Relaxed structures: Ag2HgGeTe4

In Ag2HgGeTe4, a fraction x of the Te atoms was replaced by S. Every composition used one cell of 8 atoms with 4 of these sites, and the atoms and the lattice relaxed.

Ag2HgGeTe4 (I-4), relaxed in PBEsol (GPAW):
{"group": "I-4", "cell": {"a": 6.316, "c": 12.49}, "sites": [["Ag", "2a", 0, 0, 0], ["Ag", "2d", 0, 0.5, 0.75], ["Ge", "2c", 0, 0.5, 0.25], ["Hg", "2b", 0, 0, 0.5], ["Te", "8g", 0.2351, 0.2518, 0.1299]]}

Ag2HgGeTe3S (P1), relaxed in PBEsol (GPAW):
8
Lattice="-3.0962 3.1514 6.071 3.1365 -3.0262 6.0277 3.0584 2.9881 -6.0068" pbc="T T T"
Te 4.571 1.357 -1.497
Ag 0.132 5.96 -0.13
Te 1.374 1.531 1.593
Ag 3.162 0.172 3.148
Ge -0.135 3.026 3.12
S -1.431 1.671 4.434
Hg -0.03 0.153 6.047
Te 1.637 1.671 7.674

Ag2HgGeTe2S2 (C2), relaxed in PBEsol (GPAW):
{"group": "C2", "cell": {"a": 8.429, "b": 11.695, "c": 5.94, "beta": 133.43}, "sites": [["Ag", "2a", 0, 0.0365, 0], ["Ag", "2b", 0, 0.2303, 0.5], ["Ge", "2b", 0, 0.7393, 0.5], ["Hg", "2a", 0, 0.4995, 0], ["S", "4c", 0.2213, 0.6302, 0.4934], ["Te", "4c", 0.2253, 0.867, 0.9907]]}

Ag2HgGeTeS3 (P1), relaxed in PBEsol (GPAW):
8
Lattice="-2.9144 2.8797 5.6219 3.0362 -2.9622 5.7261 2.8758 2.9236 -5.6639" pbc="T T T"
S 4.206 1.237 -1.415
Ag 0.197 0.317 -0.233
Hg 2.787 2.896 0.02
S 1.413 1.429 1.627
Ge 0.066 2.742 2.875
Ag 2.869 -0.138 2.986
S -1.388 1.52 4.113
Te 1.779 1.403 7.09

Ag2HgGeS4 (I-4), relaxed in r2SCAN (VASP):
{"group": "I-4", "cell": {"a": 5.799, "c": 11.036}, "sites": [["Ag", "2a", 0, 0, 0], ["Ag", "2d", 0, 0.5, 0.75], ["Ge", "2c", 0, 0.5, 0.25], ["Hg", "2b", 0, 0, 0.5], ["S", "8g", 0.2224, 0.2718, 0.1359]]}
